Relaxed structures: Pmmn Cu3Al(001) on I41md TaP(001)

4 cells of Cu3Al(001) on 8 of TaP(001), with [1-10] along [010]; the film is strained by +4.7% and −1.1% in the plane and −1.7% along its normal. The learned potential PET-MAD placed the film on the substrate, for up to three pairs of terminations. DFT then relaxed up to 6 Å on each side of the interface, with the rest of the substrate held and the rest of the film rigid, and the same atoms of each slab alone.

The interface (24 Al, 72 Cu, 40 P and 40 Ta atoms), relaxed in r2SCAN+rVV10:
176
Lattice="-6.6354 0 0 -3.3177 -13.2708 0 0 0 40.32" pbc="T T F"
P -8.29 -11.624 7.385
P -4.973 -11.624 7.385
P -8.29 -8.306 7.385
P -4.973 -8.306 7.385
P -4.973 -4.989 7.385
P -1.655 -4.989 7.385
P -4.973 -1.671 7.385
P -1.655 -1.671 7.385
Ta -6.629 -9.966 8.3
Ta -3.311 -9.966 8.3
Ta -6.629 -6.649 8.3
Ta -3.311 -6.649 8.3
Ta -6.629 -3.331 8.3
Ta -3.311 -3.331 8.3
Ta -6.629 -0.013 8.3
Ta -3.311 -0.013 8.3
P -6.633 -11.622 10.239
P -3.315 -11.622 10.239
P -6.633 -8.305 10.239
P -3.315 -8.305 10.239
P -6.633 -4.987 10.239
P -3.315 -4.987 10.239
P -6.633 -1.669 10.239
P -3.315 -1.669 10.239
Ta -8.293 -9.963 11.206
Ta -4.976 -9.963 11.206
Ta -8.293 -6.646 11.206
Ta -4.975 -6.646 11.206
Ta -4.976 -3.328 11.206
Ta -1.658 -3.328 11.206
Ta -4.976 -0.01 11.206
Ta -1.658 -0.01 11.206
P -6.635 -9.953 13.081
P -3.318 -9.953 13.081
P -6.635 -6.635 13.081
P -3.318 -6.635 13.081
P -6.635 -3.318 13.081
P -3.318 -3.318 13.081
P -3.318 0 13.081
P 0 0 13.081
Ta -8.294 -11.612 14.024
Ta -4.976 -11.612 14.024
Ta -8.294 -8.294 14.024
Ta -4.976 -8.294 14.024
Ta -4.976 -4.976 14.024
Ta -1.659 -4.976 14.024
Ta -4.976 -1.659 14.024
Ta -1.659 -1.659 14.024
P -8.285 -13.268 15.913
P -4.972 -13.269 15.917
P -8.3 -9.955 15.916
P -4.986 -9.955 15.913
P -4.982 -6.638 15.909
P -1.667 -6.637 15.909
P -4.971 -3.315 15.909
P -1.652 -3.315 15.909
Ta -6.632 -4.986 16.846
Ta -3.322 -4.967 16.847
Ta -6.635 -11.612 16.868
Ta -3.318 -11.612 16.87
Ta -6.649 -8.289 16.863
Ta -3.334 -8.3 16.855
Ta -6.619 -1.653 16.855
Ta -3.305 -1.664 16.862
P -1.658 -4.976 18.745
P -8.258 -11.665 18.782
P -5.013 -11.557 18.783
P -8.376 -8.257 18.759
P -4.969 -8.319 18.784
P -4.978 -4.975 18.75
P -1.578 -1.694 18.759
P -4.985 -1.633 18.783
Ta -6.669 -6.656 19.569
Ta -3.285 -3.297 19.566
Ta -3.355 -13.21 19.682
Ta -3.278 -10.014 19.684
Ta -6.741 -9.883 19.667
Ta -3.374 -6.595 19.731
Ta -6.581 -3.354 19.735
Ta -3.213 -0.069 19.668
Cu -8.218 -7.589 21.558
Cu -1.754 -2.373 21.562
Cu -7.722 -12.414 21.709
Cu -5.567 -10.822 21.709
Al -1.671 -4.979 21.678
Cu -5.957 -5.733 21.791
Cu -4.027 -4.236 21.774
Cu -3.635 -9.019 21.938
Cu -6.341 -0.946 21.935
Al -4.07 -1.713 22.04
Al -5.907 -8.255 22.05
Cu -5.345 -13.251 22.188
Al -3.327 -11.618 22.209
Cu -7.944 -9.983 22.185
Cu -3.732 -6.616 22.37
Cu -6.244 -3.349 22.375
Al -6.644 -11.62 23.84
Cu -7.104 -6.649 23.781
Cu -2.869 -3.323 23.772
Cu -8.697 -13.228 23.904
Cu -4.592 -10.012 23.906
Al -2.461 -8.268 23.916
Al -0.874 -1.7 23.918
Al -4.984 -4.982 23.958
Cu -6.844 -9.127 24.432
Cu -4.817 -7.532 24.428
Cu -5.152 -2.436 24.429
Cu -3.128 -0.845 24.429
Cu -4.377 -12.466 24.455
Cu -8.911 -10.774 24.453
Cu -2.679 -5.768 24.473
Cu -7.293 -4.202 24.473
Cu -7.671 -12.45 26.012
Cu -5.618 -10.791 26.013
Cu -3.535 -9.137 26.013
Cu -8.076 -7.461 26.007
Cu -6.039 -5.851 25.999
Cu -3.93 -4.118 25.999
Cu -1.896 -2.509 26.005
Cu -6.435 -0.833 26.014
Al -3.326 -11.621 26.674
Cu -7.888 -9.961 26.667
Al -5.815 -8.303 26.674
Cu -3.741 -6.643 26.667
Al -1.668 -4.985 26.674
Cu -6.229 -3.326 26.667
Al -4.156 -1.668 26.674
Cu -2.082 -0.008 26.667
Al -6.644 -11.621 28.171
Cu -4.571 -9.962 28.178
Al -2.497 -8.303 28.171
Cu -7.059 -6.644 28.178
Al -4.986 -4.986 28.171
Cu -2.912 -3.327 28.178
Al -0.838 -1.668 28.171
Cu -5.4 -0.009 28.178
Cu -4.366 -12.452 28.831
Cu -8.921 -10.791 28.831
Cu -6.855 -9.134 28.831
Cu -4.773 -7.473 28.831
Cu -2.708 -5.816 28.831
Cu -7.262 -4.155 28.831
Cu -5.196 -2.499 28.831
Cu -3.115 -0.838 28.831
Cu -7.668 -12.441 30.349
Cu -5.618 -10.802 30.347
Cu -3.521 -9.124 30.349
Cu -8.106 -7.485 30.347
Cu -6.009 -5.806 30.349
Cu -3.959 -4.167 30.347
Cu -1.862 -2.488 30.349
Cu -6.447 -0.849 30.347
Al -3.326 -11.622 30.969
Cu -7.886 -9.964 30.965
Al -5.814 -8.304 30.969
Cu -3.739 -6.646 30.965
Al -1.667 -4.986 30.969
Cu -6.228 -3.328 30.965
Al -4.155 -1.669 30.969
Cu -2.08 -0.011 30.965
Cu -4.57 -9.966 32.544
Cu -7.058 -6.648 32.544
Cu -2.911 -3.331 32.544
Cu -5.399 -0.013 32.544
Al -6.643 -11.623 32.636
Al -2.496 -8.305 32.636
Al -4.984 -4.987 32.636
Al -0.837 -1.67 32.636
Cu -4.351 -12.447 33.075
Cu -8.933 -10.798 33.074
Cu -6.839 -9.13 33.075
Cu -4.786 -7.481 33.074
Cu -2.692 -5.812 33.075
Cu -7.274 -4.163 33.074
Cu -5.181 -2.494 33.075
Cu -3.127 -0.845 33.074

The strained slab of Pmmn Cu3Al(001) alone (24 Al and 72 Cu atoms), relaxed in r2SCAN+rVV10:
96
Lattice="-6.6354 0 0 -3.3177 -13.2708 0 0 0 25.6" pbc="T T F"
Cu -7.67 -12.443 7.108
Cu -5.622 -10.797 7.108
Cu -3.523 -9.125 7.108
Cu -8.11 -7.48 7.108
Cu -6.011 -5.807 7.108
Cu -3.963 -4.162 7.108
Cu -1.864 -2.49 7.108
Cu -6.451 -0.844 7.108
Al -3.328 -11.62 7.563
Cu -7.89 -9.961 7.63
Al -5.816 -8.302 7.563
Cu -3.743 -6.644 7.63
Al -1.669 -4.985 7.563
Cu -6.231 -3.326 7.63
Al -4.157 -1.667 7.563
Cu -2.084 -0.008 7.63
Al -6.646 -11.62 9.203
Cu -4.572 -9.961 9.235
Al -2.499 -8.302 9.203
Cu -7.06 -6.643 9.235
Al -4.987 -4.984 9.203
Cu -2.913 -3.326 9.235
Al -0.84 -1.667 9.203
Cu -5.402 -0.008 9.235
Cu -4.359 -12.445 9.855
Cu -8.933 -10.794 9.855
Cu -6.847 -9.127 9.855
Cu -4.786 -7.477 9.855
Cu -2.7 -5.809 9.855
Cu -7.274 -4.159 9.855
Cu -5.188 -2.492 9.855
Cu -3.127 -0.841 9.855
Cu -7.684 -12.45 11.371
Cu -5.608 -10.789 11.371
Cu -3.537 -9.132 11.371
Cu -8.097 -7.471 11.371
Cu -6.026 -5.814 11.371
Cu -3.949 -4.154 11.371
Cu -1.879 -2.497 11.371
Cu -6.438 -0.836 11.371
Cu -7.89 -9.96 12.044
Cu -3.743 -6.642 12.044
Cu -6.231 -3.324 12.044
Cu -2.084 -0.007 12.044
Al -3.329 -11.619 12.051
Al -5.817 -8.302 12.051
Al -1.67 -4.984 12.051
Al -4.158 -1.666 12.051
Al -6.647 -11.62 13.547
Al -2.499 -8.302 13.547
Al -4.988 -4.984 13.547
Al -0.841 -1.667 13.547
Cu -4.573 -9.961 13.554
Cu -7.061 -6.643 13.554
Cu -2.914 -3.325 13.554
Cu -5.402 -0.008 13.554
Cu -4.369 -12.451 14.207
Cu -8.923 -10.789 14.207
Cu -6.857 -9.133 14.207
Cu -4.776 -7.472 14.207
Cu -2.71 -5.815 14.207
Cu -7.264 -4.154 14.207
Cu -5.198 -2.498 14.207
Cu -3.117 -0.836 14.207
Cu -7.67 -12.44 15.725
Cu -5.62 -10.801 15.723
Cu -3.523 -9.122 15.725
Cu -8.109 -7.484 15.723
Cu -6.011 -5.805 15.725
Cu -3.961 -4.166 15.723
Cu -1.864 -2.487 15.725
Cu -6.45 -0.848 15.723
Al -3.328 -11.621 16.346
Cu -7.889 -9.963 16.341
Al -5.816 -8.303 16.346
Cu -3.742 -6.645 16.341
Al -1.669 -4.985 16.346
Cu -6.23 -3.327 16.341
Al -4.157 -1.667 16.346
Cu -2.083 -0.009 16.341
Cu -4.572 -9.965 17.921
Cu -7.06 -6.647 17.921
Cu -2.913 -3.329 17.921
Cu -5.401 -0.012 17.921
Al -6.645 -11.622 18.012
Al -2.498 -8.304 18.012
Al -4.986 -4.986 18.012
Al -0.839 -1.668 18.012
Cu -8.935 -10.797 18.45
Cu -4.788 -7.479 18.45
Cu -7.277 -4.162 18.45
Cu -3.129 -0.844 18.45
Cu -4.354 -12.446 18.451
Cu -6.842 -9.129 18.451
Cu -2.695 -5.811 18.451
Cu -5.183 -2.493 18.451

The interface (24 Al, 72 Cu, 40 P and 40 Ta atoms), relaxed in r2SCAN+rVV10:
176
Lattice="-6.6354 0 0 -3.3177 -13.2708 0 0 0 40.32" pbc="T T F"
P -8.29 -11.624 7.355
P -4.973 -11.624 7.355
P -8.29 -8.306 7.355
P -4.973 -8.306 7.355
P -4.973 -4.989 7.355
P -1.655 -4.989 7.355
P -4.973 -1.671 7.355
P -1.655 -1.671 7.355
Ta -6.629 -9.966 8.27
Ta -3.311 -9.966 8.27
Ta -6.629 -6.649 8.27
Ta -3.311 -6.649 8.27
Ta -6.629 -3.331 8.27
Ta -3.311 -3.331 8.27
Ta -6.629 -0.013 8.27
Ta -3.311 -0.013 8.27
P -6.633 -11.622 10.209
P -3.315 -11.622 10.209
P -6.633 -8.305 10.209
P -3.315 -8.305 10.209
P -6.633 -4.987 10.209
P -3.315 -4.987 10.209
P -6.633 -1.669 10.209
P -3.315 -1.669 10.209
Ta -8.293 -9.963 11.175
Ta -4.976 -9.963 11.175
Ta -8.293 -6.646 11.175
Ta -4.975 -6.646 11.175
Ta -4.976 -3.328 11.175
Ta -1.658 -3.328 11.175
Ta -4.976 -0.01 11.175
Ta -1.658 -0.01 11.175
P -6.635 -9.953 13.05
P -3.318 -9.953 13.05
P -6.635 -6.635 13.05
P -3.318 -6.635 13.05
P -6.635 -3.318 13.05
P -3.318 -3.318 13.05
P -3.318 0 13.05
P 0 0 13.05
Ta -8.294 -11.612 13.994
Ta -4.976 -11.612 13.994
Ta -8.294 -8.294 13.994
Ta -4.976 -8.294 13.994
Ta -4.976 -4.976 13.994
Ta -1.659 -4.976 13.994
Ta -4.976 -1.659 13.994
Ta -1.659 -1.659 13.994
P -8.297 -13.268 15.878
P -4.975 -13.268 15.88
P -4.977 -9.95 15.881
P -8.294 -9.949 15.883
P -4.975 -6.634 15.885
P -1.659 -6.633 15.883
P -4.975 -3.316 15.88
P -1.658 -3.317 15.881
Ta -6.636 -11.609 16.819
Ta -3.322 -11.606 16.83
Ta -6.638 -8.288 16.835
Ta -3.314 -8.293 16.83
Ta -6.636 -4.975 16.829
Ta -3.312 -4.974 16.833
Ta -6.633 -1.658 16.825
Ta -3.319 -1.658 16.822
P -8.269 -11.613 18.731
P -5.003 -11.595 18.722
P -4.977 -8.3 18.738
P -4.964 -4.958 18.729
P -1.662 -1.657 18.729
P -4.985 -1.637 18.716
P -8.286 -8.266 18.755
P -1.669 -4.969 18.753
Ta -3.332 -13.245 19.576
Ta -3.311 -9.954 19.589
Ta -6.602 -6.604 19.631
Ta -6.615 -3.323 19.619
Ta -3.339 -3.274 19.635
Ta -6.637 -9.937 19.678
Ta -3.343 -6.631 19.651
Ta -3.313 -0.011 19.651
Al -4.628 -11.565 21.459
Al -5.285 -1.52 21.47
Cu -8.884 -9.776 21.848
Al -6.943 -8.184 21.825
Cu -4.913 -6.529 21.809
Al -2.83 -4.86 21.772
Cu -0.927 -3.172 21.909
Cu -8.903 -12.292 22.021
Cu -4.604 -9.076 21.956
Cu -5.185 -3.968 22.021
Cu -6.598 -13.108 22.089
Cu -0.964 -0.689 22.122
Cu -2.595 -7.311 22.171
Cu -7.177 -5.674 22.152
Cu -3.137 -2.334 22.219
Cu -6.712 -10.658 22.285
Cu -3.469 -10.69 23.738
Cu -6.346 -2.316 23.79
Cu -5.456 -12.225 23.93
Cu -7.995 -8.977 23.939
Cu -5.933 -7.318 23.89
Cu -3.88 -5.671 23.86
Cu -1.833 -4.05 23.932
Cu -4.371 -0.788 23.908
Cu -9.885 -13.133 24.42
Al -7.826 -11.514 24.387
Cu -5.692 -9.77 24.419
Al -3.663 -8.181 24.357
Cu -8.226 -6.506 24.419
Al -6.155 -4.825 24.377
Cu -4.114 -3.229 24.419
Al -2.009 -1.514 24.383
Cu -6.566 -13.146 25.982
Al -4.469 -11.455 26.013
Cu -9.07 -9.837 25.979
Al -6.973 -8.157 26.033
Cu -4.9 -6.502 26.001
Al -2.841 -4.857 26.031
Cu -7.385 -3.176 25.983
Al -5.338 -1.549 26.016
Cu -8.848 -12.312 26.658
Cu -6.769 -10.654 26.658
Cu -4.701 -8.995 26.658
Cu -2.622 -7.337 26.658
Cu -7.19 -5.677 26.658
Cu -5.11 -4.019 26.658
Cu -3.042 -2.359 26.658
Cu -0.963 -0.701 26.658
Cu -5.531 -12.313 28.14
Cu -3.452 -10.655 28.139
Cu -8.019 -8.995 28.14
Cu -5.941 -7.337 28.139
Cu -3.872 -5.677 28.14
Cu -1.793 -4.02 28.139
Cu -6.36 -2.36 28.14
Cu -4.282 -0.702 28.139
Cu -9.882 -13.143 28.799
Al -7.809 -11.483 28.789
Cu -5.735 -9.826 28.799
Al -3.662 -8.165 28.789
Cu -8.223 -6.508 28.799
Al -6.15 -4.848 28.789
Cu -4.076 -3.19 28.799
Al -2.003 -1.53 28.789
Cu -6.564 -13.144 30.335
Al -4.49 -11.485 30.326
Cu -9.053 -9.827 30.335
Al -6.979 -8.167 30.326
Cu -4.905 -6.509 30.335
Al -2.832 -4.849 30.326
Cu -7.394 -3.191 30.335
Al -5.32 -1.532 30.326
Cu -8.842 -12.313 30.943
Cu -6.773 -10.659 30.943
Cu -4.695 -8.995 30.943
Cu -2.626 -7.341 30.943
Cu -7.183 -5.677 30.943
Cu -5.115 -4.024 30.943
Cu -3.036 -2.36 30.943
Cu -0.967 -0.706 30.943
Cu -5.524 -12.319 32.527
Cu -3.451 -10.659 32.526
Cu -8.012 -9.002 32.527
Cu -5.939 -7.342 32.526
Cu -3.865 -5.684 32.527
Cu -1.792 -4.024 32.526
Cu -6.353 -2.366 32.527
Cu -4.28 -0.706 32.526
Cu -9.878 -13.149 33.033
Cu -5.731 -9.831 33.033
Cu -8.219 -6.514 33.033
Cu -4.072 -3.196 33.033
Al -7.805 -11.489 33.095
Al -3.658 -8.172 33.095
Al -6.147 -4.854 33.095
Al -1.999 -1.536 33.095

The strained slab of Pmmn Cu3Al(001) alone (24 Al and 72 Cu atoms), relaxed in r2SCAN+rVV10:
96
Lattice="-6.6354 0 0 -3.3177 -13.2708 0 0 0 25.6" pbc="T T F"
Al -4.494 -11.464 7.028
Al -6.982 -8.147 7.028
Al -2.835 -4.829 7.028
Al -5.323 -1.511 7.028
Cu -6.567 -13.123 7.124
Cu -9.055 -9.806 7.124
Cu -4.908 -6.488 7.124
Cu -7.396 -3.17 7.124
Cu -8.864 -12.305 7.635
Cu -6.758 -10.624 7.635
Cu -4.717 -8.987 7.635
Cu -2.611 -7.306 7.635
Cu -7.205 -5.669 7.635
Cu -5.1 -3.988 7.635
Cu -3.058 -2.352 7.635
Cu -0.952 -0.671 7.635
Cu -5.523 -12.288 9.198
Cu -3.466 -10.64 9.198
Cu -8.011 -8.97 9.198
Cu -5.954 -7.322 9.198
Cu -3.864 -5.652 9.198
Cu -1.807 -4.004 9.198
Cu -6.352 -2.335 9.198
Cu -4.295 -0.687 9.198
Cu -9.886 -13.122 9.849
Al -7.812 -11.463 9.835
Cu -5.739 -9.805 9.849
Al -3.665 -8.146 9.835
Cu -8.227 -6.487 9.849
Al -6.153 -4.828 9.835
Cu -4.08 -3.169 9.849
Al -2.006 -1.51 9.835
Cu -6.568 -13.122 11.367
Al -4.495 -11.463 11.381
Cu -9.057 -9.804 11.367
Al -6.983 -8.146 11.381
Cu -4.909 -6.487 11.367
Al -2.836 -4.828 11.381
Cu -7.398 -3.169 11.367
Al -5.324 -1.51 11.381
Cu -8.852 -12.292 12.058
Cu -6.773 -10.634 12.058
Cu -4.705 -8.974 12.058
Cu -2.626 -7.316 12.058
Cu -7.193 -5.656 12.058
Cu -5.114 -3.998 12.058
Cu -3.046 -2.339 12.058
Cu -0.967 -0.681 12.058
Cu -5.535 -12.292 13.54
Cu -3.456 -10.634 13.539
Cu -8.023 -8.974 13.54
Cu -5.944 -7.317 13.539
Cu -3.876 -5.657 13.54
Cu -1.797 -3.999 13.539
Cu -6.364 -2.339 13.54
Cu -4.285 -0.681 13.539
Cu -9.886 -13.123 14.199
Al -7.813 -11.463 14.189
Cu -5.739 -9.805 14.199
Al -3.666 -8.145 14.189
Cu -8.227 -6.487 14.199
Al -6.154 -4.827 14.189
Cu -4.08 -3.17 14.199
Al -2.007 -1.509 14.189
Cu -6.568 -13.124 15.735
Al -4.494 -11.464 15.726
Cu -9.056 -9.806 15.735
Al -6.982 -8.147 15.726
Cu -4.909 -6.488 15.735
Al -2.835 -4.829 15.726
Cu -7.397 -3.171 15.735
Al -5.324 -1.511 15.726
Cu -8.845 -12.292 16.343
Cu -6.777 -10.639 16.343
Cu -4.698 -8.975 16.343
Cu -2.63 -7.321 16.343
Cu -7.187 -5.657 16.343
Cu -5.118 -4.003 16.343
Cu -3.039 -2.339 16.343
Cu -0.971 -0.685 16.343
Cu -5.528 -12.299 17.927
Cu -3.455 -10.639 17.926
Cu -8.016 -8.981 17.927
Cu -5.943 -7.321 17.926
Cu -3.869 -5.663 17.927
Cu -1.796 -4.003 17.926
Cu -6.357 -2.346 17.927
Cu -4.284 -0.686 17.926
Cu -9.882 -13.129 18.433
Cu -5.735 -9.811 18.433
Cu -8.223 -6.493 18.433
Cu -4.076 -3.175 18.433
Al -7.809 -11.469 18.495
Al -3.662 -8.151 18.495
Al -6.15 -4.833 18.495
Al -2.003 -1.516 18.495
